Relaxed structures from a DFT study of these cases:
- (cyclopentadienyl)tris(dimethylamido)hafnium adsorbed on a full inhibitor layer of hexafluoroacetylacetone (enol) (bound by Hhfac + NH2* → C5HO2F6* + NH3; 1.7 per nm²) on amorphous Si3N4 with 4.3 NH2 and 4.3 NH per nm²
- the reaction N-H* + HfCp(NMe2)3 → N-Hf(C5H5)(NMe2)2* + HNMe2 (HfCp(NMe2)3 = (cyclopentadienyl)tris(dimethylamido)hafnium) at a full inhibitor layer of hexafluoroacetylacetone (enol) (bound by Hhfac + NH2* → C5HO2F6* + NH3; 1.7 per nm²) on amorphous Si3N4 with 4.3 NH2 and 4.3 NH per nm²
- the reaction [C5HF6O2]* + HfCp(NMe2)3 → NMe2* + [C5HF6O2]Hf(C5H5)(NMe2)2 (HfCp(NMe2)3 = (cyclopentadienyl)tris(dimethylamido)hafnium) at a full inhibitor layer of hexafluoroacetylacetone (enol) (bound by Hhfac + NH2* → C5HO2F6* + NH3; 1.7 per nm²) on amorphous Si3N4 with 4.3 NH2 and 4.3 NH per nm²
- (cyclopentadienyl)tris(dimethylamido)hafnium adsorbed on a full inhibitor layer of hexafluoroacetylacetone (enol) (bound by Hhfac + NH2* → C5HO2F6* + NH3; 1.7 per nm²), less one molecule per cell, on amorphous Si3N4 with 4.3 NH2 and 4.3 NH per nm²
- the reaction N-H* + HfCp(NMe2)3 → N-Hf(C5H5)(NMe2)2* + HNMe2 (HfCp(NMe2)3 = (cyclopentadienyl)tris(dimethylamido)hafnium) at a full inhibitor layer of hexafluoroacetylacetone (enol) (bound by Hhfac + NH2* → C5HO2F6* + NH3; 1.7 per nm²), less one molecule per cell, on amorphous Si3N4 with 4.3 NH2 and 4.3 NH per nm²
- the reaction [C5HF6O2]* + HfCp(NMe2)3 → NMe2* + [C5HF6O2]Hf(C5H5)(NMe2)2 (HfCp(NMe2)3 = (cyclopentadienyl)tris(dimethylamido)hafnium) at a full inhibitor layer of hexafluoroacetylacetone (enol) (bound by Hhfac + NH2* → C5HO2F6* + NH3; 1.7 per nm²), less one molecule per cell, on amorphous Si3N4 with 4.3 NH2 and 4.3 NH per nm²

They can include metastable forms and reference structures, such as a clean host or a free molecule. Learned potentials proposed many of the starting structures, and made any amorphous part.

A slab (C10F12H26N44O4Si31), relaxed in r2SCAN+rVV10 with the first 39 atoms held:
127
Lattice="10.7284 0 0 0.5929 10.8538 0 0 0 25" pbc="T T F"
H 2.188 4.547 6
H 5.754 2.33 6.18
H 10.494 4.261 6.169
H 3.997 7.335 6.398
H 6.981 8.052 6.418
H 3.483 2.948 6.589
H 6.258 10.457 6.727
H 5.228 4.859 6.786
Si 1.007 4.577 6.898
H 1.956 8.568 7.009
H 10.335 1.802 7.179
N 3.734 6.919 7.282
Si 5.192 1.868 7.478
N 3.711 2.662 7.536
N 8.811 6.255 7.483
H 2.967 10.382 7.474
N 5.474 0.144 7.553
H 8.732 0.884 7.606
H 11.187 8.916 7.608
N 0.959 6.191 7.706
Si 7.428 7.49 7.714
N 8.138 0.096 7.828
Si 4.791 5.75 7.882
Si 2.231 7.385 7.867
N 10.335 8.554 8.019
N 1.193 3.546 8.275
Si 10.277 6.88 8.401
N 3.258 10.443 8.433
Si 10.619 2.415 8.501
N 6.178 6.616 8.522
Si 6.697 0.455 8.707
N 6.376 2.136 8.839
Si 2.889 3.427 8.774
Si 9.291 9.658 8.783
Si 8.696 4.95 8.914
N 7.897 8.588 8.904
N 9.094 3.269 8.985
N 3.942 4.813 9.137
N 2.371 7.853 9.543
Si 2.26 0.798 9.613
N 0.535 1.127 9.553
Si 3.482 9.261 9.632
Si 7.5 3.027 9.841
N 9.799 5.971 9.785
N 7.27 4.737 9.882
N 3.073 2.264 10.001
N 4.982 8.645 10.025
Si 6.642 8.917 10.036
Si 6.422 6.193 10.209
N 7.101 10.529 10.348
N 9.639 10.503 10.324
Si 3.915 5.102 10.826
N 3.42 10.562 10.807
Si 10.525 0.249 10.891
Si 1.949 7.07 11.117
N 7.056 7.582 11.078
N 5.011 6.294 11.227
N 2.292 5.349 11.288
Si 10.03 5.737 11.441
N 7.804 2.462 11.46
Si 8.417 10.329 11.521
Si 3.666 2.456 11.624
N 4.632 3.805 11.607
Si 4.692 7.941 11.624
N 0.956 9.664 11.612
N 10.523 4.11 11.787
N 11.094 7.047 11.796
N 3.033 7.994 12.145
N 4.758 1.271 12.221
Si 4.401 10.711 12.241
N 10.508 1.354 12.254
Si 9.447 2.77 12.275
Si 1.433 4.255 12.396
N 8.94 8.847 12.405
H 5.098 4.019 12.486
N 8.674 5.964 12.47
Si 7.943 7.472 12.497
Si 10.633 8.575 12.477
Si 6.47 1.782 12.561
N 2.22 2.704 12.578
N 5.284 9.27 12.604
Si 2.149 9.366 12.833
N 7.401 0.39 12.901
Si 1.303 1.379 13.168
H 8.575 5.275 13.209
N 2.959 10.834 13.3
H 5.452 9.129 13.591
N 6.212 2.885 13.831
H 7.915 10.707 13.752
N 9.095 3.214 13.915
O 6.947 7.453 13.89
N 0.89 8.849 13.889
N 1.32 4.814 14.02
H 6.989 3.398 14.222
H 1.04 5.77 14.192
F 4.679 5.864 14.183
H 9.93 3.612 14.344
H 8.778 2.458 14.512
H 5.441 2.728 14.469
H 2.069 4.543 14.643
H 0.934 8.222 14.677
O 0.78 1.656 14.753
C 6.77 6.679 14.933
O 9.685 7.106 14.934
C 5.282 6.47 15.214
O 3.58 2.113 15.335
F 4.683 7.667 15.383
F 5.793 10.591 15.369
F 9.438 0.183 15.511
C 9.098 6.406 15.735
C 0.936 0.934 15.835
C 7.682 6.137 15.775
C 3.379 1.114 16.001
F 5.057 5.741 16.308
C 10.329 0.524 16.447
C 2.101 0.597 16.432
C 4.642 0.332 16.451
H 7.308 5.527 16.584
F 9.832 4.408 16.808
F 0.465 6.098 16.824
C 9.912 5.748 16.878
F 5.556 1.159 16.964
F 9.809 1.57 17.124
F 4.987 10.225 17.35
F 11.045 10.358 17.304
H 2.664 10.764 17.264
F 9.423 6.121 18.075

A slab (C21F12H49HfN47O4Si31), relaxed in r2SCAN+rVV10 with the first 39 atoms held:
165
Lattice="10.7284 0 0 0.5929 10.8538 0 0 0 30" pbc="T T F"
H 2.188 4.547 6
H 5.754 2.33 6.18
H 10.494 4.261 6.169
H 3.997 7.335 6.398
H 6.981 8.052 6.418
H 3.483 2.948 6.589
H 6.258 10.457 6.727
H 5.228 4.859 6.786
Si 1.007 4.577 6.898
H 1.956 8.568 7.009
H 10.335 1.802 7.178
N 3.734 6.919 7.282
Si 5.192 1.868 7.478
N 3.711 2.662 7.536
N 8.811 6.255 7.483
H 2.967 10.382 7.474
N 5.474 0.144 7.553
H 8.732 0.884 7.606
H 11.187 8.916 7.608
N 0.959 6.191 7.706
Si 7.428 7.49 7.714
N 8.138 0.096 7.828
Si 4.791 5.75 7.882
Si 2.231 7.385 7.867
N 10.335 8.554 8.019
N 1.193 3.546 8.275
Si 10.277 6.88 8.401
N 3.258 10.443 8.433
Si 10.619 2.415 8.501
N 6.178 6.616 8.522
Si 6.697 0.455 8.707
N 6.376 2.136 8.839
Si 2.889 3.427 8.774
Si 9.291 9.658 8.783
Si 8.696 4.95 8.914
N 7.897 8.588 8.904
N 9.094 3.269 8.985
N 3.942 4.813 9.137
N 2.371 7.853 9.543
Si 2.252 0.8 9.619
N 0.528 1.138 9.572
Si 3.482 9.261 9.627
Si 7.504 3.024 9.843
N 9.799 5.963 9.783
N 7.272 4.734 9.886
N 3.054 2.274 10.021
N 4.98 8.636 10.013
Si 6.639 8.916 10.032
Si 6.421 6.19 10.205
N 7.098 10.528 10.346
N 9.644 10.516 10.333
Si 3.916 5.097 10.823
N 3.423 10.558 10.797
Si 10.528 0.272 10.93
Si 1.949 7.059 11.101
N 7.06 7.576 11.066
N 5.013 6.288 11.228
N 2.286 5.338 11.256
Si 10.025 5.731 11.438
N 7.803 2.457 11.464
Si 8.414 10.334 11.518
N 4.616 3.802 11.622
Si 4.685 7.937 11.611
N 0.952 9.668 11.616
Si 3.633 2.46 11.657
N 10.517 4.108 11.806
N 11.088 7.047 11.764
N 3.029 7.979 12.138
N 4.739 1.273 12.24
Si 4.386 10.704 12.235
N 10.52 1.353 12.321
Si 9.458 2.752 12.294
Si 1.435 4.262 12.389
N 8.934 8.847 12.407
H 5.088 4.027 12.494
N 8.683 5.977 12.483
Si 7.935 7.475 12.487
Si 10.628 8.568 12.451
Si 6.458 1.777 12.55
N 5.293 9.269 12.576
N 2.215 2.718 12.655
Si 2.145 9.351 12.826
N 7.386 0.387 12.901
H 8.533 5.274 13.196
N 2.97 10.795 13.292
Si 1.315 1.368 13.357
H 5.453 9.132 13.565
H 7.901 10.694 13.746
N 6.217 2.892 13.828
N 9.076 3.206 13.931
N 1.331 4.99 13.95
O 6.918 7.464 13.868
N 0.879 8.791 13.876
H 0.954 5.928 13.993
H 7.032 3.342 14.225
F 4.546 5.933 14.167
H 9.845 3.743 14.319
H 5.493 2.692 14.503
H 2.156 4.934 14.532
H 8.895 2.43 14.56
H 0.979 8.091 14.594
C 6.648 6.729 14.912
N 1.058 1.449 15.066
O 9.629 6.891 15.087
C 5.141 6.621 15.152
F 4.596 7.85 15.179
H 0.609 3.501 15.318
H 2.004 10.255 15.521
F 8.519 9.507 15.72
C 7.48 6.126 15.793
C 8.91 6.253 15.833
C 1.579 0.391 15.931
C 0.804 2.61 15.9
H 2.653 0.513 16.136
F 8.142 0.761 16.183
F 4.838 6.015 16.305
F 2.017 7.37 16.444
H 10.556 8.461 16.435
H 1.686 2.837 16.521
H 10.699 2.421 16.588
H 7.015 5.56 16.587
C 8.648 10.387 16.723
H 1.056 0.458 16.891
C 9.536 5.514 17.041
F 10.859 5.474 16.971
F 9.069 4.253 17.113
C 10.721 9.058 17.317
F 7.519 10.344 17.448
C 9.86 10.108 17.618
C 2.203 7.862 17.68
F 3.425 8.403 17.726
C 1.148 8.905 18.077
F 9.193 6.134 18.191
F 2.176 6.831 18.539
O 9.372 0.068 18.573
H 10.8 3.762 19.023
O 1.469 9.559 19.102
H 8.488 3.11 19.295
H 3.566 10.485 19.342
H 3.727 1.097 19.996
H 1.333 2.959 19.962
C 0.301 3.301 19.993
C 3.112 0.219 20.246
N 10.126 2.202 20.28
C 8.758 2.686 20.272
H 9.484 8.325 20.259
Hf 10.618 0.212 20.365
H 8.048 1.888 20.484
N 1.842 0.625 20.808
H 10.944 4.096 20.752
H 8.098 10.529 20.891
H 8.613 3.48 21.021
C 9.748 9.044 21.021
H 4.286 10.468 20.96
C 9.02 10.208 21.354
H 2.69 2.299 21.788
H 0.95 8.252 21.794
C 10.9 8.999 21.835
C 2.064 1.421 22.003
C 9.137 0.041 22.367
H 1.122 1.793 22.414
C 10.894 10.142 22.666
H 2.578 0.84 22.785
H 8.846 0.971 22.83
H 0.919 10.4 23.394

A slab (C7F6H31N45O2Si31), relaxed in r2SCAN+rVV10 with the first 39 atoms held:
122
Lattice="10.7284 0 0 0.5929 10.8538 0 0 0 30" pbc="T T F"
H 2.188 4.547 6
H 5.754 2.33 6.18
H 10.494 4.261 6.169
H 3.997 7.335 6.398
H 6.981 8.052 6.417
H 3.483 2.948 6.589
H 6.258 10.457 6.727
H 5.228 4.859 6.786
Si 1.007 4.577 6.898
H 1.956 8.568 7.009
H 10.335 1.802 7.178
N 3.734 6.919 7.282
Si 5.192 1.868 7.478
N 3.711 2.662 7.536
N 8.811 6.255 7.483
H 2.967 10.382 7.474
N 5.474 0.144 7.553
H 8.732 0.884 7.606
H 11.187 8.916 7.608
N 0.959 6.191 7.706
Si 7.428 7.49 7.714
N 8.138 0.096 7.828
Si 4.791 5.75 7.882
Si 2.231 7.385 7.867
N 10.335 8.554 8.019
N 1.193 3.546 8.275
Si 10.277 6.88 8.401
N 3.258 10.443 8.433
Si 10.619 2.415 8.501
N 6.178 6.616 8.522
Si 6.697 0.455 8.707
N 6.376 2.136 8.839
Si 2.889 3.427 8.774
Si 9.291 9.658 8.783
Si 8.696 4.95 8.914
N 7.897 8.588 8.904
N 9.094 3.269 8.985
N 3.942 4.813 9.137
N 2.371 7.853 9.543
Si 2.255 0.798 9.616
N 0.531 1.131 9.56
Si 3.482 9.262 9.632
Si 7.5 3.027 9.838
N 9.801 5.966 9.782
N 7.27 4.736 9.883
N 3.064 2.268 10.008
N 4.982 8.644 10.028
Si 6.643 8.915 10.036
Si 6.422 6.192 10.208
N 7.1 10.527 10.349
N 9.642 10.504 10.326
Si 3.916 5.102 10.824
N 3.422 10.563 10.804
Si 10.526 0.258 10.907
Si 1.953 7.069 11.116
N 7.065 7.576 11.072
N 5.012 6.293 11.23
N 2.296 5.348 11.287
Si 10.038 5.733 11.436
N 7.797 2.458 11.457
Si 8.419 10.329 11.518
Si 3.654 2.456 11.632
N 4.636 3.799 11.598
Si 4.685 7.942 11.625
N 0.959 9.669 11.617
N 10.534 4.107 11.788
N 11.094 7.051 11.778
N 4.752 1.27 12.231
N 3.03 7.994 12.15
Si 4.387 10.706 12.248
N 10.496 1.354 12.274
Si 9.449 2.773 12.275
Si 1.439 4.257 12.408
N 8.938 8.848 12.409
Si 6.464 1.776 12.54
H 5.1 4.025 12.473
N 8.687 5.964 12.471
Si 7.948 7.466 12.49
Si 10.634 8.574 12.466
N 2.238 2.713 12.62
N 5.292 9.267 12.607
Si 2.147 9.374 12.848
N 7.399 0.392 12.903
H 8.592 5.265 13.204
Si 1.279 1.398 13.256
N 2.97 10.826 13.311
H 5.402 9.111 13.601
H 7.852 10.674 13.724
N 6.217 2.881 13.824
N 9.057 3.267 13.896
O 6.956 7.438 13.894
N 0.878 8.834 13.885
N 1.301 4.907 13.999
H 0.971 5.861 14.08
H 6.966 3.456 14.178
F 4.677 5.828 14.151
H 9.931 3.546 14.346
H 8.664 2.533 14.474
H 5.449 2.749 14.462
H 2.081 4.768 14.625
H 0.921 8.215 14.679
H 9.771 0.608 14.783
N 0.806 1.746 14.866
C 6.77 6.636 14.912
O 9.693 7.06 14.984
C 5.28 6.43 15.184
H 2.655 2.645 15.278
F 4.681 7.623 15.36
C 10.498 0.961 15.515
C 7.672 6.06 15.743
C 9.091 6.321 15.735
C 1.852 2.123 15.8
H 0.184 0.075 16.016
H 2.288 1.246 16.301
H 9.984 1.567 16.273
F 5.045 5.691 16.274
H 7.284 5.428 16.529
H 1.451 2.793 16.569
F 9.761 4.274 16.776
F 0.437 5.926 16.845
C 9.876 5.611 16.87
F 9.379 5.972 18.07

A molecule (C14F6H18HfN2O2), relaxed in r2SCAN+rVV10:
43
C14F6H18HfN2O2
O 0.816 0.837 -1.402
C 0.461 0.784 -2.607
C -0.634 0.103 -3.127
C -1.435 -0.644 -2.263
O -1.294 -0.754 -1.022
C -2.623 -1.436 -2.822
F -3.757 -1.043 -2.223
F -2.463 -2.744 -2.584
F -2.777 -1.271 -4.143
C 1.377 1.574 -3.55
F 1.381 2.87 -3.204
F 2.635 1.12 -3.461
F 0.998 1.492 -4.832
H -0.84 0.125 -4.184
Hf -0.013 0.154 0.516
C -1.741 2.042 0.15
C -2.302 1.145 1.086
C -1.495 1.164 2.248
C -0.441 2.088 2.029
C -0.599 2.63 0.732
H -2.111 2.227 -0.848
H -3.178 0.535 0.927
H -1.655 0.583 3.144
H 0.345 2.333 2.726
H 0.07 3.331 0.256
C -1.563 -2.222 1.769
N -0.268 -1.652 1.452
C 0.766 -2.637 1.709
H -1.618 -2.521 2.827
H -2.371 -1.517 1.575
H -1.763 -3.12 1.167
H 0.589 -3.557 1.133
H 1.747 -2.252 1.437
H 0.786 -2.927 2.771
C 2.245 0.184 2.448
N 1.964 0.252 1.024
C 3.19 0.508 0.299
H 1.344 -0.046 3.023
H 2.979 -0.602 2.673
H 2.659 1.133 2.823
H 3.01 0.568 -0.771
H 3.925 -0.289 0.481
H 3.658 1.451 0.62

A slab (C16F6H50HfN48O2Si31), relaxed in r2SCAN+rVV10 with the first 39 atoms held:
154
Lattice="10.7284 0 0 0.5929 10.8538 0 0 0 27.5" pbc="T T F"
H 2.188 4.547 6
H 5.754 2.33 6.18
H 10.494 4.261 6.169
H 3.997 7.335 6.398
H 6.981 8.052 6.417
H 3.483 2.948 6.589
H 6.258 10.457 6.727
H 5.228 4.859 6.786
Si 1.007 4.577 6.898
H 1.956 8.568 7.009
H 10.335 1.802 7.178
N 3.734 6.919 7.282
Si 5.192 1.868 7.478
N 3.711 2.662 7.536
N 8.811 6.255 7.483
H 2.967 10.382 7.474
N 5.474 0.144 7.553
H 8.732 0.884 7.605
H 11.187 8.916 7.608
N 0.959 6.191 7.706
Si 7.428 7.49 7.714
N 8.138 0.096 7.828
Si 4.791 5.75 7.882
Si 2.231 7.385 7.867
N 10.335 8.554 8.019
N 1.193 3.546 8.275
Si 10.277 6.88 8.401
N 3.258 10.443 8.433
Si 10.619 2.415 8.501
N 6.178 6.616 8.522
Si 6.697 0.455 8.707
N 6.376 2.136 8.839
Si 2.889 3.427 8.774
Si 9.291 9.658 8.783
Si 8.696 4.95 8.914
N 7.897 8.588 8.904
N 9.094 3.269 8.985
N 3.942 4.813 9.137
N 2.371 7.853 9.543
Si 2.265 0.795 9.614
N 0.542 1.134 9.556
Si 3.487 9.259 9.63
Si 7.499 3.028 9.837
N 9.792 5.975 9.785
N 7.276 4.74 9.894
N 3.082 2.26 9.996
N 4.983 8.63 9.999
Si 6.642 8.918 10.042
Si 6.425 6.2 10.219
N 7.105 10.532 10.347
N 9.644 10.516 10.315
Si 3.918 5.094 10.826
N 3.427 10.56 10.812
Si 10.527 0.258 10.885
Si 1.962 7.061 11.102
N 7.029 7.594 11.111
N 5.011 6.282 11.244
N 2.293 5.338 11.282
Si 10.023 5.749 11.442
N 7.802 2.453 11.452
Si 8.426 10.336 11.517
Si 3.665 2.448 11.618
N 4.632 3.795 11.603
Si 4.714 7.942 11.615
N 0.965 9.677 11.608
N 10.507 4.111 11.771
N 11.11 7.046 11.769
N 3.039 7.99 12.13
N 4.751 1.272 12.242
N 10.497 1.354 12.256
Si 9.436 2.772 12.266
Si 4.395 10.708 12.26
Si 1.421 4.239 12.368
Si 10.64 8.572 12.43
N 8.964 8.861 12.378
H 5.118 4.005 12.472
N 8.722 6.025 12.517
Si 6.467 1.782 12.551
N 2.21 2.692 12.556
Si 7.914 7.513 12.564
N 5.255 9.276 12.595
Si 2.153 9.357 12.821
N 7.395 0.391 12.901
Si 1.291 1.377 13.161
H 8.566 5.324 13.233
N 2.94 10.833 13.312
H 5.763 9.111 13.46
H 7.897 10.698 13.746
N 6.224 2.913 13.8
N 9.084 3.203 13.909
N 0.885 8.804 13.873
N 1.308 4.764 13.999
N 7.043 7.661 14.046
H 7.01 3.418 14.182
H 0.975 5.686 14.235
H 9.911 3.629 14.324
H 6.395 6.938 14.338
H 5.45 2.781 14.437
H 8.797 2.434 14.504
H 2.965 6.806 14.498
H 0.984 8.126 14.613
H 2.006 4.449 14.657
O 0.783 1.675 14.755
H 7.577 7.963 14.85
O 3.566 2.391 15.303
C 3.674 6.834 15.311
H 4.407 4.728 15.37
F 5.721 10.682 15.447
F 9.57 0.115 15.66
H 10.305 6.604 15.689
C 4.463 5.739 15.751
C 1.015 1.042 15.873
C 3.446 1.4 16
H 3.609 8.957 15.976
C 4.033 7.967 16.08
H 10.647 4.201 16.234
C 4.757 0.682 16.424
C 10.451 0.586 16.545
C 2.21 0.818 16.47
F 5.759 1.543 16.604
C 10.708 6.804 16.698
H 11.13 7.814 16.709
C 5.318 6.206 16.779
C 5.056 7.576 16.981
N 0.961 5.821 17.108
F 9.871 1.637 17.163
C 0.366 4.503 17.19
H 2.235 0.184 17.345
H 6.031 5.614 17.333
H 9.841 6.81 17.378
H 4.803 3.672 17.544
H 1.118 3.759 17.459
F 11.258 10.494 17.472
Hf 2.869 6.343 17.625
F 5.215 10.822 17.555
H 5.555 8.211 17.696
H 10.295 4.472 17.948
H 3.744 2.612 18.483
C 4.275 3.58 18.49
N 3.349 4.666 18.686
H 4.021 9.142 18.834
N 2.37 7.838 18.954
H 5.019 3.518 19.299
H 0.516 6.921 19.383
C 3.116 8.99 19.417
H 2.507 9.907 19.351
H 0.532 8.682 19.573
C 1.126 7.765 19.706
H 2.08 3.513 19.923
C 2.618 4.474 19.929
H 1.881 5.264 20.084
H 3.408 8.887 20.473
H 3.291 4.469 20.799
H 1.314 7.659 20.786

A slab (C16F6H50HfN48O2Si31), relaxed in r2SCAN+rVV10 with the first 39 atoms held:
154
Lattice="10.7284 0 0 0.5929 10.8538 0 0 0 27.5" pbc="T T F"
H 2.188 4.547 6
H 5.754 2.33 6.18
H 10.494 4.261 6.169
H 3.997 7.335 6.398
H 6.981 8.052 6.417
H 3.483 2.948 6.589
H 6.258 10.457 6.727
H 5.228 4.859 6.786
Si 1.007 4.577 6.898
H 1.956 8.568 7.009
H 10.335 1.802 7.178
N 3.734 6.919 7.282
Si 5.192 1.868 7.478
N 3.711 2.662 7.536
N 8.811 6.255 7.483
H 2.967 10.382 7.474
N 5.474 0.144 7.553
H 8.732 0.884 7.605
H 11.187 8.916 7.608
N 0.959 6.191 7.706
Si 7.428 7.49 7.714
N 8.138 0.096 7.828
Si 4.791 5.75 7.882
Si 2.231 7.385 7.867
N 10.335 8.554 8.019
N 1.193 3.546 8.275
Si 10.277 6.88 8.401
N 3.258 10.443 8.433
Si 10.619 2.415 8.501
N 6.178 6.616 8.522
Si 6.697 0.455 8.707
N 6.376 2.136 8.839
Si 2.889 3.427 8.774
Si 9.291 9.658 8.783
Si 8.696 4.95 8.914
N 7.897 8.588 8.904
N 9.094 3.269 8.985
N 3.942 4.813 9.137
N 2.371 7.853 9.543
Si 2.265 0.795 9.614
N 0.541 1.134 9.557
Si 3.485 9.26 9.632
Si 7.499 3.028 9.837
N 9.792 5.974 9.785
N 7.276 4.741 9.895
N 3.086 2.257 9.991
N 4.982 8.632 10
Si 6.641 8.919 10.042
Si 6.425 6.201 10.219
N 7.106 10.532 10.348
N 9.645 10.512 10.315
Si 3.919 5.094 10.825
N 3.422 10.561 10.816
Si 10.525 0.257 10.886
Si 1.962 7.061 11.1
N 7.026 7.597 11.113
N 5.01 6.283 11.244
N 2.294 5.338 11.28
Si 10.024 5.75 11.442
N 7.802 2.452 11.451
Si 8.427 10.333 11.517
Si 3.668 2.445 11.613
N 4.632 3.794 11.602
Si 4.714 7.943 11.615
N 0.961 9.68 11.619
N 10.51 4.113 11.776
N 11.11 7.045 11.766
N 3.039 7.992 12.127
N 4.751 1.269 12.241
N 10.492 1.356 12.255
Si 9.435 2.776 12.267
Si 4.391 10.708 12.265
Si 1.425 4.238 12.365
Si 10.641 8.567 12.437
N 8.966 8.858 12.38
Si 6.468 1.779 12.549
N 2.209 2.685 12.541
H 5.121 4.002 12.47
N 8.721 6.025 12.516
Si 7.913 7.512 12.564
N 5.25 9.275 12.601
Si 2.148 9.352 12.83
N 7.394 0.388 12.901
Si 1.288 1.378 13.153
H 8.562 5.319 13.226
N 2.934 10.832 13.323
H 5.775 9.115 13.456
H 7.894 10.695 13.746
N 6.226 2.91 13.797
N 9.075 3.218 13.905
N 0.887 8.782 13.881
N 1.343 4.749 14.003
N 7.043 7.665 14.047
H 7.003 3.435 14.17
H 9.901 3.63 14.337
H 1.034 5.674 14.265
H 3.105 6.685 14.345
H 6.375 6.954 14.327
H 5.444 2.787 14.425
H 8.759 2.46 14.499
H 2.076 4.423 14.618
H 1.003 8.078 14.599
O 0.751 1.714 14.727
H 7.591 7.931 14.854
O 3.589 2.395 15.201
C 3.741 6.772 15.212
H 4.505 4.701 15.474
F 5.712 10.724 15.466
H 3.564 8.932 15.737
C 4.499 5.733 15.795
F 9.569 0.218 15.929
C 0.986 1.223 15.909
H 9.939 5.593 15.856
C 3.436 1.459 15.965
C 3.987 7.958 15.951
H 10.053 7.975 16.165
C 4.72 0.722 16.431
C 2.181 0.991 16.502
H 0.395 4.54 16.638
C 10.413 0.958 16.654
F 5.722 1.575 16.655
C 10.582 5.481 16.745
F 9.798 2.133 16.909
C 5.235 6.283 16.879
N 0.766 6.599 16.889
C 4.927 7.655 16.969
C 10.749 7.837 17.009
H 0.681 8.706 17.005
H 2.19 0.475 17.45
H 5.903 5.743 17.535
Hf 2.735 6.473 17.518
F 4.531 0.005 17.553
H 9.91 5.391 17.614
H 4.717 3.728 17.672
H 5.313 8.345 17.702
F 10.606 0.343 17.83
H 10.153 7.874 17.935
H 2.394 9.346 18.122
H 3.499 2.592 18.276
N 2.924 4.614 18.303
C 3.934 3.593 18.414
H 1.261 3.412 18.851
C 2.664 9.038 19.136
C 1.797 4.314 19.18
H 1.077 5.139 19.197
N 2.767 7.601 19.225
H 4.398 3.591 19.413
H 3.614 9.538 19.389
H 1.89 9.439 19.808
H 2.13 4.148 20.214
C 3.242 7.197 20.529
H 3.356 6.114 20.583
H 4.22 7.649 20.762
H 2.549 7.506 21.326

A slab (C16F6H50HfN48O2Si31), relaxed in r2SCAN+rVV10 with the first 39 atoms held:
154
Lattice="10.7284 0 0 0.5929 10.8538 0 0 0 27.5" pbc="T T F"
H 2.188 4.547 6
H 5.754 2.33 6.18
H 10.494 4.261 6.169
H 3.997 7.335 6.398
H 6.981 8.052 6.417
H 3.483 2.948 6.589
H 6.258 10.457 6.727
H 5.228 4.859 6.786
Si 1.007 4.577 6.898
H 1.956 8.568 7.009
H 10.335 1.802 7.178
N 3.734 6.919 7.282
Si 5.192 1.868 7.478
N 3.711 2.662 7.536
N 8.811 6.255 7.483
H 2.967 10.382 7.474
N 5.474 0.144 7.553
H 8.732 0.884 7.605
H 11.187 8.916 7.608
N 0.959 6.191 7.706
Si 7.428 7.49 7.714
N 8.138 0.096 7.828
Si 4.791 5.75 7.882
Si 2.231 7.385 7.867
N 10.335 8.554 8.019
N 1.193 3.546 8.275
Si 10.277 6.88 8.401
N 3.258 10.443 8.433
Si 10.619 2.415 8.501
N 6.178 6.616 8.522
Si 6.697 0.455 8.707
N 6.376 2.136 8.839
Si 2.889 3.427 8.774
Si 9.291 9.658 8.783
Si 8.696 4.95 8.914
N 7.897 8.588 8.904
N 9.094 3.269 8.985
N 3.942 4.813 9.137
N 2.371 7.853 9.543
Si 2.266 0.795 9.614
N 0.542 1.134 9.556
Si 3.487 9.259 9.63
Si 7.5 3.028 9.837
N 9.792 5.975 9.785
N 7.276 4.74 9.894
N 3.082 2.26 9.995
N 4.983 8.629 9.999
Si 6.642 8.918 10.042
Si 6.425 6.2 10.218
N 7.104 10.532 10.347
N 9.644 10.517 10.315
Si 3.918 5.094 10.826
N 3.428 10.56 10.812
Si 10.526 0.258 10.885
Si 1.962 7.061 11.102
N 7.029 7.594 11.111
N 5.011 6.282 11.243
N 2.293 5.338 11.282
Si 10.023 5.749 11.442
N 7.802 2.453 11.452
Si 8.426 10.336 11.516
Si 3.665 2.448 11.619
N 4.631 3.795 11.603
Si 4.714 7.942 11.615
N 0.965 9.677 11.607
N 10.508 4.111 11.771
N 11.11 7.046 11.769
N 3.039 7.99 12.13
N 4.751 1.272 12.242
N 10.496 1.354 12.256
Si 9.437 2.772 12.267
Si 4.395 10.708 12.259
Si 1.421 4.239 12.369
Si 10.64 8.572 12.429
N 8.964 8.861 12.376
H 5.119 4.004 12.472
N 8.722 6.025 12.517
Si 6.467 1.782 12.551
N 2.21 2.691 12.556
Si 7.914 7.513 12.563
N 5.256 9.276 12.595
Si 2.153 9.357 12.821
N 7.394 0.391 12.901
Si 1.291 1.376 13.16
H 8.564 5.324 13.231
N 2.94 10.833 13.31
H 5.764 9.113 13.459
H 7.894 10.697 13.745
N 6.224 2.916 13.798
N 9.086 3.205 13.91
N 0.883 8.807 13.873
N 1.312 4.763 13.999
N 7.044 7.662 14.046
H 7.012 3.419 14.181
H 0.983 5.687 14.235
H 9.91 3.637 14.324
H 6.391 6.942 14.334
H 5.451 2.784 14.437
H 8.802 2.435 14.506
H 2.963 6.794 14.51
H 0.982 8.128 14.612
H 2.009 4.445 14.657
O 0.785 1.668 14.756
H 7.586 7.951 14.849
O 3.565 2.389 15.3
C 3.67 6.832 15.325
H 4.417 4.732 15.401
F 5.735 10.681 15.457
F 9.547 0.163 15.647
H 10.329 6.517 15.676
C 4.465 5.746 15.775
C 1.021 1.019 15.864
C 3.45 1.396 15.995
H 3.59 8.96 15.97
C 4.02 7.974 16.083
H 10.73 4.121 16.254
C 4.766 0.689 16.425
C 10.466 0.541 16.538
C 2.22 0.799 16.457
F 5.762 1.559 16.597
C 10.722 6.747 16.682
H 11.135 7.761 16.672
C 5.313 6.226 16.802
C 5.04 7.597 16.993
N 0.979 5.783 17.125
C 0.396 4.46 17.221
H 2.25 0.153 17.323
F 9.931 1.551 17.258
H 6.029 5.644 17.363
H 9.85 6.764 17.355
F 11.278 10.374 17.379
H 1.142 3.736 17.551
H 4.815 3.693 17.581
Hf 2.875 6.346 17.649
F 5.228 10.84 17.563
H 5.531 8.241 17.706
H 10.288 4.445 17.938
H 3.758 2.628 18.515
C 4.288 3.596 18.526
N 3.361 4.682 18.729
H 3.986 9.18 18.827
N 2.355 7.852 18.955
H 5.033 3.532 19.335
H 2.457 9.93 19.318
H 0.514 6.911 19.39
C 3.078 9.024 19.403
H 0.505 8.673 19.571
C 1.111 7.765 19.708
H 2.08 3.53 19.957
C 2.629 4.484 19.97
H 1.902 5.28 20.136
H 3.363 8.944 20.463
H 3.303 4.463 20.838
H 1.301 7.666 20.788
